Relaxed point defects in CdSiN2 (Pna21)

Each is one defect in a periodic cell, named by the atoms that it adds and removes. Nearby atoms may have rearranged, and its site needn't be the most stable one. Unless it was free, the lattice is the bulk crystal's, which may come from another functional.

F in place of one N atom (Cd16FN31Si16, charge +2), loosely relaxed in r2SCAN+rVV10:
64
Lattice="-5.3639 -6.7024 5.2388 5.3639 -6.7024 5.2388 -5.3639 6.7024 5.2388" pbc="T T T"
N 0.682 -2.205 2.195
N -2.016 -1.137 2.202
Si -0.407 -1.028 2.722
N -2.867 -2.812 4.328
N -0.187 -0.517 4.307
N 2.017 -5.562 4.846
N -0.67 -4.487 4.846
N -3.355 1.138 4.838
N -3.342 -5.579 4.872
Si -5.007 -5.831 5.016
Si 0.337 -5.865 5.242
Si -2.34 -4.179 5.245
Si 3.009 -4.192 5.248
Cd -4.949 -2.491 5.211
Cd 0.416 -2.54 5.241
Cd -2.311 -0.819 5.241
Si -5.034 0.842 5.235
Si -2.354 2.509 5.24
Cd -4.964 4.157 5.196
F -5.217 -6.273 6.848
N -5.167 0.55 6.945
N -2.479 2.816 6.949
N 0.189 -6.163 6.952
N -2.517 -3.903 6.956
N 2.891 -3.894 6.959
N -4.679 -2.178 7.437
N 0.663 -8.913 7.472
N -2.022 -7.836 7.453
N 0.672 -2.207 7.451
N -7.369 -1.146 7.468
N -2.01 -1.148 7.452
Cd -0.38 -4.165 7.834
Si -0.343 -0.843 7.83
Cd -3.089 0.833 7.837
Cd -5.777 2.488 7.846
Si -3.004 -9.221 7.863
Si 2.331 -9.227 7.86
Si -0.335 -7.536 7.862
Cd 2.257 -5.861 7.851
Cd -2.888 -5.847 7.911
Cd -5.823 -3.992 7.925
Si -3.019 -2.51 7.862
Si -5.694 -0.814 7.858
N -2.877 -9.524 9.569
N -0.213 -7.23 9.567
N -8.244 -2.821 9.565
N -2.887 -2.811 9.569
N -5.556 -0.531 9.567
N -0.207 -0.548 9.554
N -0.658 -11.19 10.135
N -3.348 -5.56 10.074
N -6.033 -4.493 10.071
N -0.677 -4.489 10.067
Cd -2.311 -0.829 10.43
Cd -2.274 -7.549 10.478
Si -5.017 -5.851 10.473
Si -2.345 -4.178 10.481
Cd -4.951 -2.498 10.484
Cd -7.62 -0.858 10.451
N -5.164 -6.162 12.181
N -2.488 -3.887 12.191
Cd -3.057 -5.885 13.044
Cd -5.769 -4.167 13.046
Si -3.026 -9.21 13.1

F in place of one N atom (Cd16FN31Si16), loosely relaxed in r2SCAN+rVV10:
64
Lattice="-5.3639 -6.7024 5.2388 5.3639 -6.7024 5.2388 -5.3639 6.7024 5.2388" pbc="T T T"
N 0.689 -2.173 2.235
N -1.929 -1.091 2.307
Si -0.249 -0.841 2.835
N -2.887 -2.828 4.355
N -0.222 -0.622 4.536
N -3.397 -5.569 4.841
N 2.034 -5.562 4.847
N -0.695 -4.536 4.829
N -3.351 1.15 4.84
Si 0.351 -5.873 5.243
Si 3.037 -4.169 5.203
Cd -4.97 -2.507 5.23
Cd -2.342 -0.829 5.245
Cd -4.941 4.199 5.231
Si -2.358 -4.203 5.254
Cd 0.398 -2.622 5.273
Si -5.018 0.845 5.255
Si -2.346 2.511 5.255
F -5.771 -6.104 6.375
N 2.993 -3.886 6.931
N 0.228 -6.144 6.954
N -2.487 -3.934 6.966
N -5.137 0.535 6.966
N -2.516 2.824 6.956
N 0.732 -8.842 7.449
N -2.004 -1.182 7.444
N -1.995 -7.822 7.468
N 0.705 -2.27 7.461
N -4.682 -2.217 7.461
N -7.354 -1.142 7.462
Cd -3.374 -5.904 7.839
Cd 2.304 -5.841 7.838
Si -0.322 -0.899 7.805
Cd -5.727 2.53 7.845
Si -2.999 -9.195 7.87
Si 2.395 -9.178 7.894
Si -0.321 -7.505 7.864
Cd -5.675 -4.22 7.924
Cd -0.44 -4.22 7.877
Si -3.009 -2.543 7.86
Si -5.682 -0.84 7.865
Cd -3.04 0.812 7.851
N -0.208 -0.578 9.484
N -2.908 -9.499 9.577
N -0.189 -7.222 9.576
N -8.211 -2.819 9.567
N -2.868 -2.827 9.577
N -5.549 -0.545 9.577
N -0.685 -11.107 9.87
Si 0.275 -12.495 10.121
N -0.653 -4.476 10.113
N -3.331 -5.57 10.188
N -6.023 -4.514 10.158
Cd -2.274 -7.53 10.444
Si -2.331 -4.188 10.508
Cd -4.94 -2.51 10.455
Cd -2.274 -0.861 10.499
Cd -7.642 -0.822 10.476
Si -5.004 -5.886 10.557
N -2.445 -3.842 12.215
N -5.143 -6.172 12.252
Cd -5.736 -4.089 12.918
Cd -3.02 -5.865 13.03
Si -2.974 -9.235 13.09

F in place of one N atom (Cd16FN31Si16, charge +1, atomic moments summing to 0.6 μB), relaxed in r2SCAN+rVV10:
64
Lattice="-5.3639 -6.7024 5.2388 5.3639 -6.7024 5.2388 -5.3639 6.7024 5.2388" pbc="T T T"
N 0.673 -2.217 2.206
N -2.012 -1.144 2.215
Si -0.332 -0.847 2.605
N -2.895 -2.808 4.32
N -0.193 -0.536 4.312
N -3.35 -5.552 4.835
N 1.991 -5.574 4.821
N -0.678 -4.482 4.846
N -3.35 1.138 4.834
Cd -5.024 -2.59 5.144
Si -5.026 -5.879 5.222
Si -2.353 -4.175 5.223
Si 3.001 -4.204 5.216
Cd 0.411 -2.51 5.209
Cd -2.281 -0.831 5.188
Si -5.024 0.839 5.213
Si -2.343 2.514 5.221
Cd -4.957 4.173 5.212
Si 0.327 -5.849 5.25
N -5.155 -6.198 6.921
N 0.194 -6.173 6.946
N -2.502 -3.863 6.942
N 2.853 -3.908 6.927
N -5.154 0.565 6.939
N -2.484 2.82 6.926
N 0.663 -8.916 7.44
N 0.689 -2.207 7.439
N -7.364 -1.16 7.424
N -1.958 -1.108 7.442
N -2.018 -7.839 7.46
F -4.445 -1.945 7.568
Si -3.018 -9.221 7.846
Si 2.339 -9.213 7.844
Cd -3.099 -5.863 7.832
Cd 2.277 -5.889 7.836
Cd -5.791 -4.222 7.794
Cd -0.348 -4.198 7.825
Si -0.283 -0.82 7.844
Cd -3.056 0.854 7.834
Cd -5.766 2.57 7.849
Si -0.343 -7.543 7.852
Si -2.779 -2.515 7.911
Si -5.85 -0.607 7.911
N -2.878 -9.528 9.552
N -0.188 -7.25 9.567
N -8.235 -2.815 9.551
N -2.863 -2.8 9.577
N -0.172 -0.553 9.552
N -5.594 -0.52 9.574
N -0.706 -11.251 10.024
N -3.342 -5.556 10.066
N -6.032 -4.497 10.051
N -0.667 -4.495 10.061
Cd -2.288 -7.536 10.417
Cd -4.983 -2.534 10.439
Si -5.017 -5.866 10.452
Si -2.334 -4.198 10.478
Cd -7.695 -0.837 10.485
Cd -2.255 -0.799 10.473
N -5.141 -6.157 12.163
N -2.478 -3.883 12.178
Cd -5.776 -4.188 13.038
Si -3.013 -9.239 13.086
Cd -3.117 -5.833 13.077

F in place of one N atom (Cd16FN31Si16, charge +2), relaxed in HSE06:
64
Lattice="-5.3639 -6.7024 5.2388 5.3639 -6.7024 5.2388 -5.3639 6.7024 5.2388" pbc="T T T"
N 0.675 -2.229 2.221
N -2.008 -1.134 2.219
Si -0.325 -0.86 2.615
N -2.877 -2.801 4.33
N -0.193 -0.533 4.321
N -3.343 -5.564 4.828
N 2.012 -5.565 4.848
N -3.349 1.142 4.84
N -0.672 -4.482 4.852
Cd -5.004 -2.571 4.969
Si -5.013 -5.878 5.229
Si -2.351 -4.185 5.223
Si 3.016 -4.189 5.24
Cd 0.42 -2.511 5.215
Cd -2.266 -0.818 5.197
Si -5.025 0.85 5.22
Si -2.351 2.52 5.241
Cd -4.95 4.181 5.224
Si 0.34 -5.845 5.25
N -5.131 -6.203 6.933
N 0.182 -6.164 6.949
N -2.544 -3.882 6.941
N -5.146 0.548 6.942
N -2.482 2.809 6.949
N 2.89 -3.89 6.957
N -7.365 -1.156 7.442
N 0.665 -8.918 7.475
N -2.016 -7.845 7.466
N 0.672 -2.22 7.456
F -4.585 -2.095 7.522
N -2.001 -1.121 7.452
Si 2.355 -9.209 7.848
Cd 2.228 -5.906 7.843
Cd -0.374 -4.197 7.834
Si -3.015 -9.224 7.861
Si -0.349 -7.536 7.853
Cd -3.087 -5.885 7.853
Cd -5.916 -4.413 7.885
Si -2.808 -2.537 7.911
Si -0.311 -0.832 7.856
Si -5.846 -0.615 7.918
Cd -3.079 0.855 7.859
Cd -5.777 2.563 7.853
N -2.867 -9.518 9.573
N -0.198 -7.24 9.575
N -8.232 -2.804 9.572
N -2.897 -2.808 9.576
N -5.562 -0.532 9.576
N -0.193 -0.541 9.562
N -0.664 -11.201 10.095
N -3.346 -5.562 10.079
N -6.022 -4.478 10.078
N -0.672 -4.484 10.068
Cd -2.289 -7.528 10.436
Si -5.017 -5.871 10.472
Si -2.342 -4.198 10.483
Cd -4.975 -2.524 10.488
Cd -7.67 -0.831 10.494
Cd -2.254 -0.81 10.479
N -5.161 -6.168 12.179
N -2.479 -3.885 12.186
Cd -5.794 -4.208 13.047
Si -3.022 -9.228 13.108
Cd -3.134 -5.832 13.077

F in place of one N atom (Cd16FN31Si16, charge +1, atomic moments summing to 0.5 μB), loosely relaxed in HSE06:
64
Lattice="-5.3639 -6.7024 5.2388 5.3639 -6.7024 5.2388 -5.3639 6.7024 5.2388" pbc="T T T"
N 0.675 -2.224 2.207
N -2.01 -1.141 2.217
Si -0.329 -0.852 2.608
N -2.897 -2.803 4.32
N -0.19 -0.542 4.317
N -3.354 -5.555 4.842
N 1.991 -5.582 4.821
N -0.68 -4.476 4.846
N -3.352 1.131 4.835
Cd -5.02 -2.601 5.137
Si -5.033 -5.879 5.223
Si 0.324 -5.845 5.246
Si -2.357 -4.174 5.22
Si 2.995 -4.206 5.211
Cd 0.421 -2.513 5.212
Cd -2.269 -0.83 5.188
Si -5.029 0.839 5.208
Si -2.346 2.511 5.215
Cd -4.946 4.171 5.212
N -5.159 -6.202 6.922
N 0.193 -6.169 6.943
N -2.492 -3.863 6.942
N 2.845 -3.911 6.923
N -5.161 0.573 6.937
N -2.486 2.817 6.921
N 0.665 -8.921 7.438
N 0.69 -2.211 7.439
N -7.365 -1.15 7.43
N -1.954 -1.102 7.442
N -2.016 -7.833 7.463
F -4.424 -1.922 7.58
Si -3.013 -9.22 7.843
Si 2.342 -9.213 7.842
Si -0.337 -7.544 7.847
Cd -3.114 -5.862 7.834
Cd 2.271 -5.89 7.837
Cd -5.809 -4.234 7.787
Cd -0.353 -4.197 7.828
Si -0.279 -0.822 7.844
Cd -3.067 0.857 7.836
Si -2.765 -2.514 7.912
Si -5.849 -0.6 7.913
Cd -5.78 2.573 7.852
N -8.234 -2.813 9.549
N -2.88 -9.524 9.55
N -0.187 -7.256 9.564
N -2.856 -2.798 9.577
N -0.169 -0.558 9.553
N -5.598 -0.521 9.578
N -0.714 -11.254 10.018
N -3.344 -5.562 10.067
N -6.032 -4.493 10.05
N -0.667 -4.49 10.061
Cd -2.277 -7.535 10.418
Cd -4.972 -2.536 10.442
Si -5.022 -5.865 10.452
Si -2.336 -4.202 10.476
Cd -7.686 -0.836 10.487
Cd -2.242 -0.799 10.475
N -5.142 -6.155 12.165
N -2.48 -3.886 12.177
Cd -5.788 -4.186 13.039
Si -3.011 -9.238 13.083
Cd -3.127 -5.828 13.083

F in place of one N atom (Cd16FN31Si16), loosely relaxed in HSE06:
64
Lattice="-5.3639 -6.7024 5.2388 5.3639 -6.7024 5.2388 -5.3639 6.7024 5.2388" pbc="T T T"
N 0.661 -2.222 2.2
N -2.02 -1.15 2.221
Si -0.339 -0.843 2.607
N -2.923 -2.808 4.323
N -0.186 -0.548 4.318
N 1.957 -5.603 4.794
N -0.692 -4.479 4.84
N -3.349 1.115 4.839
N -3.365 -5.54 4.867
Si -5.049 -5.873 5.226
Si 0.295 -5.866 5.236
Si -2.364 -4.162 5.233
Si 2.973 -4.231 5.193
Cd 0.415 -2.52 5.215
Cd -2.274 -0.851 5.189
Si -5.028 0.813 5.211
Si -2.338 2.501 5.2
Cd -4.947 4.156 5.209
Cd -5.044 -2.611 5.348
N -5.188 -6.188 6.927
N 0.19 -6.185 6.937
N 2.784 -3.931 6.897
N -5.19 0.555 6.936
N -2.49 2.819 6.905
N -2.445 -3.844 6.96
N 0.66 -8.924 7.406
N 0.685 -2.212 7.434
N -7.427 -1.125 7.435
N -1.894 -1.092 7.436
N -2.03 -7.836 7.46
Cd -5.746 -4.067 7.703
Si -3.026 -9.225 7.833
Si 2.325 -9.219 7.847
Si -0.344 -7.557 7.846
Cd 2.286 -5.888 7.835
Cd -3.136 -5.841 7.818
Cd -0.332 -4.216 7.829
F -4.246 -1.71 7.754
Si -0.244 -0.805 7.842
Cd -3.062 0.848 7.813
Cd -5.776 2.556 7.848
Si -2.712 -2.494 7.932
Si -5.856 -0.672 7.888
N -2.899 -9.541 9.536
N -8.243 -2.833 9.531
N -0.186 -7.269 9.555
N -2.802 -2.797 9.597
N -0.137 -0.572 9.557
N -5.662 -0.524 9.571
N -0.762 -11.306 9.968
N -6.034 -4.507 10.025
N -3.334 -5.559 10.056
N -0.654 -4.508 10.063
Cd -2.269 -7.555 10.413
Si -5.015 -5.861 10.442
Cd -4.968 -2.545 10.402
Si -2.318 -4.209 10.485
Cd -7.715 -0.846 10.48
Cd -2.232 -0.785 10.477
N -5.121 -6.136 12.159
N -2.478 -3.89 12.184
Cd -5.784 -4.169 13.049
Si -3.024 -9.251 13.064
Cd -3.118 -5.822 13.105
